Relaxed surfaces of Y5Cu2Bi (I4/mcm)

Miller indices refer to the conventional cell with roughly a = 8.0 Å, c = 13.1 Å. A slab's termination, or an adsorbate's site, needn't be the most stable one. Unless it was free, the lattice is the bulk crystal's, which may come from another functional.

A (001) slab (4 Bi, 8 Cu and 20 Y atoms), relaxed in r2SCAN with the first 16 atoms held:
32
Lattice="7.9668 0 0 0 7.9668 0 0 0 26.8924" pbc="T T F"
Y 0 0 10.911
Cu 5.032 1.048 10.911
Cu 1.048 2.935 10.911
Y 3.983 3.983 10.911
Cu 6.918 5.032 10.911
Cu 2.935 6.918 10.911
Y 2.756 1.227 12.721
Y 6.74 2.756 12.721
Y 1.227 5.211 12.721
Y 5.211 6.74 12.721
Bi 0 0 14.171
Bi 3.983 3.983 14.171
Y 5.211 1.227 15.622
Y 1.227 2.756 15.622
Y 6.74 5.211 15.622
Y 2.756 6.74 15.622
Bi 0 0 7.737
Bi 3.983 3.983 7.737
Y 2.603 1.38 9.087
Y 6.587 2.603 9.087
Y 1.38 5.364 9.087
Y 5.364 6.587 9.087
Y 0 0 17.402
Y 3.983 3.983 17.402
Cu 2.963 1.02 17.512
Cu 6.947 2.963 17.512
Cu 1.02 5.004 17.512
Cu 5.004 6.947 17.512
Y 5.312 1.328 19.139
Y 1.328 2.655 19.139
Y 6.639 5.312 19.139
Y 2.655 6.639 19.139

A (001) slab (4 Bi, 8 Cu and 20 Y atoms), relaxed in r2SCAN with the first 20 atoms held:
32
Lattice="7.9668 0 0 0 7.9668 0 0 0 26.8924" pbc="T T F"
Y 5.312 1.328 6.503
Y 1.328 2.655 6.503
Y 6.639 5.312 6.503
Y 2.655 6.639 6.503
Cu 2.963 1.02 8.13
Cu 6.947 2.963 8.13
Cu 1.02 5.004 8.13
Cu 5.004 6.947 8.13
Y 0 0 8.24
Y 3.983 3.983 8.24
Y 5.211 1.227 10.02
Y 1.227 2.756 10.02
Y 6.74 5.211 10.02
Y 2.756 6.74 10.02
Bi 0 0 11.471
Bi 3.983 3.983 11.471
Y 2.756 1.227 12.921
Y 6.74 2.756 12.921
Y 1.227 5.211 12.921
Y 5.211 6.74 12.921
Y 0 0 14.716
Cu 4.967 0.983 14.742
Cu 0.983 3 14.742
Y 3.983 3.983 14.716
Cu 6.983 4.967 14.742
Cu 3 6.983 14.742
Y 2.577 1.406 16.542
Y 6.56 2.577 16.542
Y 1.406 5.39 16.542
Y 5.39 6.56 16.542
Bi 0 0 17.899
Bi 3.983 3.983 17.899

A (001) slab with H added as an adsorbate (4 Bi, 8 Cu, 1 H and 20 Y atoms), relaxed in r2SCAN with the first 22 atoms held:
33
Lattice="7.9668 0 0 0 7.9668 0 0 0 26.8924" pbc="T T F"
Bi 0 0 6.487
Bi 3.983 3.983 6.487
Y 2.603 1.38 7.837
Y 6.587 2.603 7.837
Y 1.38 5.364 7.837
Y 5.364 6.587 7.837
Y 0 0 9.661
Cu 5.032 1.048 9.661
Cu 1.048 2.935 9.661
Y 3.983 3.983 9.661
Cu 6.918 5.032 9.661
Cu 2.935 6.918 9.661
Y 2.756 1.227 11.471
Y 6.74 2.756 11.471
Y 1.227 5.211 11.471
Y 5.211 6.74 11.471
Bi 0 0 12.921
Bi 3.983 3.983 12.921
Y 5.211 1.227 14.372
Y 1.227 2.756 14.372
Y 6.74 5.211 14.372
Y 2.756 6.74 14.372
Y 4.023 4.05 16.145
Y 7.931 0.043 16.19
Cu 1.061 4.964 16.163
Cu 2.953 1.027 16.261
Cu 6.951 2.975 16.309
Cu 4.992 6.954 16.306
Y 5.219 1.358 17.896
Y 1.374 2.717 17.869
Y 6.774 5.39 17.907
Y 2.534 6.66 17.898
H 0.284 7.147 18.199

A (001) slab with H added as an adsorbate (4 Bi, 8 Cu, 1 H and 20 Y atoms), relaxed in r2SCAN with the first 22 atoms held:
33
Lattice="7.9668 0 0 0 7.9668 0 0 0 26.8924" pbc="T T F"
Bi 0 0 6.487
Bi 3.983 3.983 6.487
Y 2.603 1.38 7.837
Y 6.587 2.603 7.837
Y 1.38 5.364 7.837
Y 5.364 6.587 7.837
Y 0 0 9.661
Cu 5.032 1.048 9.661
Cu 1.048 2.935 9.661
Y 3.983 3.983 9.661
Cu 6.918 5.032 9.661
Cu 2.935 6.918 9.661
Y 2.756 1.227 11.471
Y 6.74 2.756 11.471
Y 1.227 5.211 11.471
Y 5.211 6.74 11.471
Bi 0 0 12.921
Bi 3.983 3.983 12.921
Y 5.211 1.227 14.372
Y 1.227 2.756 14.372
Y 6.74 5.211 14.372
Y 2.756 6.74 14.372
Cu 2.941 1.042 16.042
Y 3.991 4.085 16.139
Y 7.865 7.959 16.139
Cu 6.97 2.958 16.294
Cu 1.025 4.98 16.294
Cu 5.003 6.947 16.273
Y 5.151 1.357 17.927
Y 1.527 2.456 17.927
Y 6.685 5.266 17.922
Y 2.626 6.799 17.927
H 3.108 0.875 18.889

A (001) slab with H added as an adsorbate (4 Bi, 8 Cu, 1 H and 20 Y atoms), relaxed in r2SCAN with the first 22 atoms held:
33
Lattice="7.9668 0 0 0 7.9668 0 0 0 26.8924" pbc="T T F"
Bi 0 0 6.487
Bi 3.983 3.983 6.487
Y 2.603 1.38 7.837
Y 6.587 2.603 7.837
Y 1.38 5.364 7.837
Y 5.364 6.587 7.837
Y 0 0 9.661
Cu 5.032 1.048 9.661
Cu 1.048 2.935 9.661
Y 3.983 3.983 9.661
Cu 6.918 5.032 9.661
Cu 2.935 6.918 9.661
Y 2.756 1.227 11.471
Y 6.74 2.756 11.471
Y 1.227 5.211 11.471
Y 5.211 6.74 11.471
Bi 0 0 12.921
Bi 3.983 3.983 12.921
Y 5.211 1.227 14.372
Y 1.227 2.756 14.372
Y 6.74 5.211 14.372
Y 2.756 6.74 14.372
Y -0.001 0 16.16
Cu 2.937 1.045 16.207
Y 3.983 3.983 16.16
Cu 5.028 6.921 16.207
Cu 6.946 2.962 16.27
Cu 1.024 5.007 16.272
Y 1.334 2.647 17.872
Y 6.63 5.318 17.872
Y 5.233 1.25 17.986
Y 2.737 6.72 17.991
H 3.985 0.002 19.274

A (001) slab with S added as an adsorbate (4 Bi, 8 Cu, 1 S and 20 Y atoms), relaxed in r2SCAN with the first 22 atoms held:
33
Lattice="7.9668 0 0 0 7.9668 0 0 0 26.8924" pbc="T T F"
Bi 0 0 6.487
Bi 3.983 3.983 6.487
Y 2.603 1.38 7.837
Y 6.587 2.603 7.837
Y 1.38 5.364 7.837
Y 5.364 6.587 7.837
Y 0 0 9.661
Cu 5.032 1.048 9.661
Cu 1.048 2.935 9.661
Y 3.983 3.983 9.661
Cu 6.918 5.032 9.661
Cu 2.935 6.918 9.661
Y 2.756 1.227 11.471
Y 6.74 2.756 11.471
Y 1.227 5.211 11.471
Y 5.211 6.74 11.471
Bi 0 0 12.921
Bi 3.983 3.983 12.921
Y 5.211 1.227 14.372
Y 1.227 2.756 14.372
Y 6.74 5.211 14.372
Y 2.756 6.74 14.372
Y 0 0 16.008
Y 3.984 3.983 16.235
Cu 3.005 1.042 16.267
Cu 6.924 3.004 16.267
Cu 1.042 4.962 16.267
Cu 4.963 6.924 16.267
Y 5.463 1.211 17.935
Y 1.212 2.503 17.935
Y 6.755 5.463 17.935
Y 2.503 6.755 17.935
S 0 0 18.754

A (001) slab with CH3 added as an adsorbate (4 Bi, 1 C, 8 Cu, 3 H and 20 Y atoms), relaxed in r2SCAN with the first 22 atoms held:
36
Lattice="7.9668 0 0 0 7.9668 0 0 0 26.8924" pbc="T T F"
Bi 0 0 6.487
Bi 3.983 3.983 6.487
Y 2.603 1.38 7.837
Y 6.587 2.603 7.837
Y 1.38 5.364 7.837
Y 5.364 6.587 7.837
Y 0 0 9.661
Cu 5.032 1.048 9.661
Cu 1.048 2.935 9.661
Y 3.983 3.983 9.661
Cu 6.918 5.032 9.661
Cu 2.935 6.918 9.661
Y 2.756 1.227 11.471
Y 6.74 2.756 11.471
Y 1.227 5.211 11.471
Y 5.211 6.74 11.471
Bi 0 0 12.921
Bi 3.983 3.983 12.921
Y 5.211 1.227 14.372
Y 1.227 2.756 14.372
Y 6.74 5.211 14.372
Y 2.756 6.74 14.372
Cu 2.937 1.048 16.212
Y 3.972 3.997 16.161
Cu 5.031 6.92 16.215
Y 0.01 7.953 16.16
Cu 6.935 2.951 16.252
Cu 1.035 5.018 16.257
Y 1.308 2.667 17.857
Y 6.653 5.289 17.86
Y 5.219 1.237 17.997
Y 2.759 6.744 18.033
C 3.935 7.932 19.862
H 2.909 0.192 20.213
H 4.151 6.908 20.225
H 4.564 0.595 20.512

A (001) slab with CH3 added as an adsorbate (4 Bi, 1 C, 8 Cu, 3 H and 20 Y atoms), relaxed in r2SCAN with the first 20 atoms held:
36
Lattice="7.9668 0 0 0 7.9668 0 0 0 26.8924" pbc="T T F"
Y 5.312 1.328 6.503
Y 1.328 2.655 6.503
Y 6.639 5.312 6.503
Y 2.655 6.639 6.503
Cu 2.963 1.02 8.13
Cu 6.947 2.963 8.13
Cu 1.02 5.004 8.13
Cu 5.004 6.947 8.13
Y 0 0 8.24
Y 3.983 3.983 8.24
Y 5.211 1.227 10.02
Y 1.227 2.756 10.02
Y 6.74 5.211 10.02
Y 2.756 6.74 10.02
Bi 0 0 11.471
Bi 3.983 3.983 11.471
Y 2.756 1.227 12.921
Y 6.74 2.756 12.921
Y 1.227 5.211 12.921
Y 5.211 6.74 12.921
Y 7.944 0.021 14.72
Cu 4.978 0.995 14.747
Cu 1.022 2.953 14.678
Y 4.003 3.96 14.719
Cu 6.935 5.006 14.675
Cu 2.995 6.978 14.75
Y 5.357 6.57 16.55
Y 2.586 1.372 16.551
Y 1.274 5.258 16.649
Y 6.726 2.743 16.748
Bi 3.957 3.966 17.875
Bi 7.948 7.939 17.876
C 0.014 3.989 18.413
H 0.246 2.97 18.775
H 6.961 4.214 18.779
H 0.65 4.629 19.04
